Relaxed structures from a DFT study of Al(EtCp) adsorbed on Al/Ir-terminated IrAl(110)

They can include metastable forms and reference structures, such as a clean host or a free molecule. Learned potentials proposed many of the starting structures, and made any amorphous part.

A slab (Al33C7H9Ir32), relaxed in rev-vdW-DF2 with the first 32 atoms held:
81
Lattice="10.4141 0 0 -3.4714 9.8185 0 0 0 25" pbc="T T F"
Ir 0.868 1.227 6
Al 3.471 1.227 6
Ir 6.075 1.227 6
Al 8.678 1.227 6
Al 0 3.682 6
Ir 2.603 3.682 6
Al 5.207 3.682 6
Ir 7.81 3.682 6
Ir -0.868 6.136 6
Al 1.736 6.136 6
Ir 4.339 6.136 6
Al 6.943 6.136 6
Al -1.736 8.591 6
Ir 0.868 8.591 6
Al 3.471 8.591 6
Ir 6.075 8.591 6
Al 0 0 8.126
Ir 2.603 0 8.126
Al 5.207 0 8.126
Ir 7.81 0 8.126
Ir -0.868 2.455 8.126
Al 1.736 2.455 8.126
Ir 4.339 2.455 8.126
Al 6.943 2.455 8.126
Al -1.736 4.909 8.126
Ir 0.868 4.909 8.126
Al 3.471 4.909 8.126
Ir 6.075 4.909 8.126
Ir -2.603 7.364 8.126
Al 0 7.364 8.126
Ir 2.603 7.364 8.126
Al 5.207 7.364 8.126
Ir 0.853 1.236 10.207
Ir 6.077 1.226 10.199
Ir 2.591 3.694 10.209
Ir 7.823 3.67 10.207
Ir -0.852 6.129 10.208
Ir 4.336 6.138 10.198
Ir 0.87 8.589 10.198
Ir 6.072 8.594 10.198
Al 3.475 1.225 10.278
Al 8.668 1.215 10.279
Al 0.001 3.683 10.297
Al 5.206 3.682 10.267
Al 1.744 6.148 10.282
Al 6.938 6.139 10.277
Al -1.735 8.591 10.266
Al 3.471 8.591 10.277
Ir -0.86 2.466 12.35
Ir 4.361 2.462 12.278
Ir 6.05 4.903 12.277
Ir -2.606 7.388 12.276
Ir 2.608 7.372 12.29
Ir -0.867 9.796 12.277
Ir 4.333 9.81 12.291
Al 1.792 2.414 12.436
Ir 0.856 4.896 12.357
Al 8.617 4.952 12.425
Al -0.005 0.012 12.518
Al 5.199 0.006 12.527
Al 6.954 2.455 12.532
Al 3.457 4.91 12.537
Al 0.003 7.353 12.536
Al 5.213 7.359 12.527
Al -0.028 3.681 14.354
H 0.798 0.128 15.435
H 8.787 0.909 15.36
H 7.987 3.656 16.103
H -0.854 5.852 16.146
C -0.512 2.499 16.247
C 9.073 3.66 16.182
C -0.513 4.821 16.212
C 0.117 0.034 16.297
C 9.418 1.077 16.254
H 1.728 2.327 16.297
C 0.842 2.958 16.275
C 0.84 4.389 16.271
H 1.719 5.029 16.253
H 6.638 8.837 16.269
H 8.748 0.945 17.121
H 0.723 0.126 17.212

A slab (Al33C7H9Ir32), relaxed in rev-vdW-DF2 with the first 32 atoms held:
81
Lattice="10.4141 0 0 -3.4714 9.8185 0 0 0 25" pbc="T T F"
Ir 0.868 1.227 6
Al 3.471 1.227 6
Ir 6.075 1.227 6
Al 8.678 1.227 6
Al 0 3.682 6
Ir 2.603 3.682 6
Al 5.207 3.682 6
Ir 7.81 3.682 6
Ir -0.868 6.136 6
Al 1.736 6.136 6
Ir 4.339 6.136 6
Al 6.943 6.136 6
Al -1.736 8.591 6
Ir 0.868 8.591 6
Al 3.471 8.591 6
Ir 6.075 8.591 6
Al 0 0 8.126
Ir 2.603 0 8.126
Al 5.207 0 8.126
Ir 7.81 0 8.126
Ir -0.868 2.455 8.126
Al 1.736 2.455 8.126
Ir 4.339 2.455 8.126
Al 6.943 2.455 8.126
Al -1.736 4.909 8.126
Ir 0.868 4.909 8.126
Al 3.471 4.909 8.126
Ir 6.075 4.909 8.126
Ir -2.603 7.364 8.126
Al 0 7.364 8.126
Ir 2.603 7.364 8.126
Al 5.207 7.364 8.126
Ir 0.871 1.226 10.198
Ir 6.059 1.235 10.209
Ir 2.616 3.669 10.208
Ir 7.798 3.693 10.207
Ir -0.871 6.138 10.198
Ir 4.355 6.128 10.207
Ir 0.865 8.594 10.198
Ir 6.077 8.589 10.199
Al 3.463 1.216 10.282
Al 8.682 1.224 10.278
Al 0 3.681 10.266
Al 5.206 3.68 10.297
Al 1.732 6.14 10.278
Al 6.952 6.15 10.279
Al -1.736 8.592 10.277
Al 3.471 8.591 10.267
Ir -0.846 2.461 12.277
Ir 0.845 4.903 12.276
Ir 6.067 4.898 12.349
Ir -2.598 7.373 12.291
Ir 2.602 7.389 12.277
Ir -0.874 9.811 12.29
Ir 4.34 9.795 12.278
Al 7 2.414 12.436
Ir 4.349 2.47 12.357
Al 3.411 4.953 12.426
Al 5.202 0.013 12.537
Al 10.406 0.006 12.527
Al 1.748 2.455 12.536
Al 8.666 4.91 12.518
Al 0.008 7.359 12.527
Al 5.211 7.353 12.532
Al 5.203 3.707 14.354
H 7.238 6.182 15.35
H 8.826 4.192 15.438
H 4.38 5.959 16.107
H 2.888 3.707 16.155
C 3.973 3.754 16.217
C 6.144 4.58 16.245
C 4.763 4.942 16.184
C 7.302 5.537 16.247
H 4.573 1.595 16.257
H 7.101 2.548 16.29
C 4.859 2.644 16.273
C 6.196 3.151 16.272
C 8.672 4.866 16.297
H -0.942 5.619 16.268
H 7.186 6.215 17.111
H 8.797 4.27 17.214

A slab (Al33C7H9Ir32), relaxed in rev-vdW-DF2 with the first 32 atoms held:
81
Lattice="10.4141 0 0 -3.4714 9.8185 0 0 0 25" pbc="T T F"
Ir 0.868 1.227 6
Al 3.471 1.227 6
Ir 6.075 1.227 6
Al 8.678 1.227 6
Al 0 3.682 6
Ir 2.603 3.682 6
Al 5.207 3.682 6
Ir 7.81 3.682 6
Ir -0.868 6.136 6
Al 1.736 6.136 6
Ir 4.339 6.136 6
Al 6.943 6.136 6
Al -1.736 8.591 6
Ir 0.868 8.591 6
Al 3.471 8.591 6
Ir 6.075 8.591 6
Al 0 0 8.126
Ir 2.603 0 8.126
Al 5.207 0 8.126
Ir 7.81 0 8.126
Ir -0.868 2.455 8.126
Al 1.736 2.455 8.126
Ir 4.339 2.455 8.126
Al 6.943 2.455 8.126
Al -1.736 4.909 8.126
Ir 0.868 4.909 8.126
Al 3.471 4.909 8.126
Ir 6.075 4.909 8.126
Ir -2.603 7.364 8.126
Al 0 7.364 8.126
Ir 2.603 7.364 8.126
Al 5.207 7.364 8.126
Ir 0.884 1.22 10.208
Ir 6.073 1.228 10.198
Ir 2.606 3.68 10.198
Ir 7.809 3.684 10.198
Ir -0.884 6.145 10.209
Ir 4.342 6.135 10.198
Ir 0.855 8.603 10.208
Ir 6.087 8.579 10.207
Al 3.482 1.24 10.28
Al 8.675 1.23 10.279
Al 0.001 3.683 10.266
Al 5.208 3.682 10.274
Al 1.74 6.134 10.28
Al 6.935 6.124 10.283
Al -1.735 8.591 10.297
Al 3.471 8.59 10.265
Ir -0.864 2.481 12.278
Ir 4.349 2.466 12.289
Ir 0.868 4.883 12.279
Ir 6.069 4.897 12.29
Ir 2.628 7.373 12.277
Ir 4.316 9.806 12.277
Al 10.358 0.042 12.42
Al 0.062 7.321 12.431
Ir -2.593 7.38 12.356
Ir -0.874 9.806 12.352
Al 5.195 0.002 12.535
Al 1.745 2.444 12.535
Al 6.954 2.447 12.524
Al 3.462 4.916 12.528
Al 8.673 4.921 12.537
Al 5.22 7.357 12.53
Al -1.729 8.602 14.355
H 9.606 1.446 15.411
H 5.493 8.814 15.402
H 1.585 1.05 16.242
H 7.403 6.653 16.152
H -0.312 6.794 16.175
C -2.421 7.564 16.217
C -0.996 7.638 16.224
C -2.951 8.892 16.248
H 0.379 9.411 16.216
C 9.206 0.944 16.308
H 8.125 1.139 16.326
C -0.632 9.013 16.251
C 6.005 9.26 16.276
C -1.833 9.783 16.259
H 9.653 1.415 17.196
H 5.548 8.779 17.159

A slab (Al33C7H9Ir32), relaxed in rev-vdW-DF2 with the first 32 atoms held:
81
Lattice="10.4141 0 0 -3.4714 9.8185 0 0 0 25" pbc="T T F"
Ir 0.868 1.227 6
Al 3.471 1.227 6
Ir 6.075 1.227 6
Al 8.678 1.227 6
Al 0 3.682 6
Ir 2.603 3.682 6
Al 5.207 3.682 6
Ir 7.81 3.682 6
Ir -0.868 6.136 6
Al 1.736 6.136 6
Ir 4.339 6.136 6
Al 6.943 6.136 6
Al -1.736 8.591 6
Ir 0.868 8.591 6
Al 3.471 8.591 6
Ir 6.075 8.591 6
Al 0 0 8.126
Ir 2.603 0 8.126
Al 5.207 0 8.126
Ir 7.81 0 8.126
Ir -0.868 2.455 8.126
Al 1.736 2.455 8.126
Ir 4.339 2.455 8.126
Al 6.943 2.455 8.126
Al -1.736 4.909 8.126
Ir 0.868 4.909 8.126
Al 3.471 4.909 8.126
Ir 6.075 4.909 8.126
Ir -2.603 7.364 8.126
Al 0 7.364 8.126
Ir 2.603 7.364 8.126
Al 5.207 7.364 8.126
Ir 0.853 1.235 10.208
Ir 6.078 1.226 10.198
Ir 2.591 3.693 10.207
Ir 7.822 3.67 10.209
Ir -0.852 6.128 10.208
Ir 4.337 6.137 10.198
Ir 0.87 8.589 10.198
Ir 6.073 8.593 10.198
Al 3.476 1.224 10.279
Al 8.67 1.216 10.28
Al -0.001 3.681 10.297
Al 5.208 3.682 10.267
Al 1.745 6.149 10.28
Al 6.94 6.139 10.279
Al -1.736 8.591 10.267
Al 3.472 8.592 10.274
Ir 4.363 2.462 12.278
Ir 6.052 4.902 12.278
Ir -2.604 7.388 12.278
Ir 2.61 7.376 12.288
Ir -0.867 9.793 12.278
Ir 4.334 9.81 12.289
Al 1.797 2.411 12.427
Ir -0.859 2.468 12.354
Ir 0.858 4.896 12.352
Al 8.62 4.95 12.436
Al -0.005 0.011 12.536
Al 5.2 0.008 12.526
Al 6.955 2.453 12.539
Al 3.458 4.909 12.524
Al 0.003 7.351 12.529
Al 5.217 7.359 12.524
Al 0.035 3.681 14.353
H 3.123 4.622 15.372
H 1.927 6.848 15.378
H 9.581 1.555 16.145
H 1.819 2.082 16.097
C -0.376 2.538 16.218
C 1.021 2.82 16.173
C 1.207 4.237 16.24
C -1.069 3.78 16.274
H 8.266 3.914 16.276
C -0.092 4.825 16.283
C 2.532 4.945 16.252
H -0.308 5.89 16.294
C 2.437 6.467 16.277
H 3.441 6.915 16.294
H 3.103 4.588 17.127
H 1.892 6.822 17.165
